Relaxed surfaces of Y2Ru2Al (C2/c)

Miller indices refer to the conventional cell with roughly a = 9.9 Å, b = 5.5 Å, c = 7.7 Å, beta = 105.6°. A slab's termination, or an adsorbate's site, needn't be the most stable one. Unless it was free, the lattice is the bulk crystal's, which may come from another functional.

A (11-1) slab with H added as an adsorbate (Al4HRu8Y8), relaxed in RPBE with the first 10 atoms held:
21
Lattice="5.7494 0 0 1.3269 8.4452 0 0 0 22.7483" pbc="T T F"
Y 2.108 3.473 6.589
Al 2.206 6.679 6.551
Ru 0.833 0.671 7.133
Y 5.074 7.99 7.25
Ru 3.879 5.322 7.858
Ru 6.405 5.318 8.064
Y 5.023 2.644 8.601
Ru 2.289 1.572 8.899
Y 2.26 7.388 9.518
Al 2.364 4.104 9.574
Al 3.758 0.42 10.675
Y 5.133 5.618 10.664
Ru 3.833 2.95 11.374
Y 1.089 1.864 11.656
Ru 6.802 7.628 12.166
Ru 3.583 7.595 12.381
Y 2.377 4.935 13.03
Ru 5.228 3.724 13.217
Y 4.054 0.998 13.705
Al 5.273 6.204 13.652
H 4.851 3.101 14.736

A (11-1) slab with H added as an adsorbate (Al4HRu8Y8), relaxed in RPBE with the first 10 atoms held:
21
Lattice="5.7494 0 0 1.3269 8.4452 0 0 0 22.7483" pbc="T T F"
Y 2.108 3.473 6.589
Al 2.206 6.679 6.551
Ru 0.833 0.671 7.133
Y 5.074 7.99 7.25
Ru 3.879 5.322 7.858
Ru 6.405 5.318 8.064
Y 5.023 2.644 8.601
Ru 2.289 1.572 8.899
Y 2.26 7.388 9.518
Al 2.364 4.104 9.574
Al 3.742 0.411 10.667
Y 5.159 5.588 10.72
Ru 3.833 2.953 11.339
Y 1.093 1.886 11.669
Ru 6.778 7.652 12.192
Ru 3.559 7.649 12.398
Y 2.329 4.993 13.012
Ru 5.295 3.837 13.131
Y 4.003 1.062 13.652
Al 5.218 6.282 13.712
H 1.004 3.136 13.787
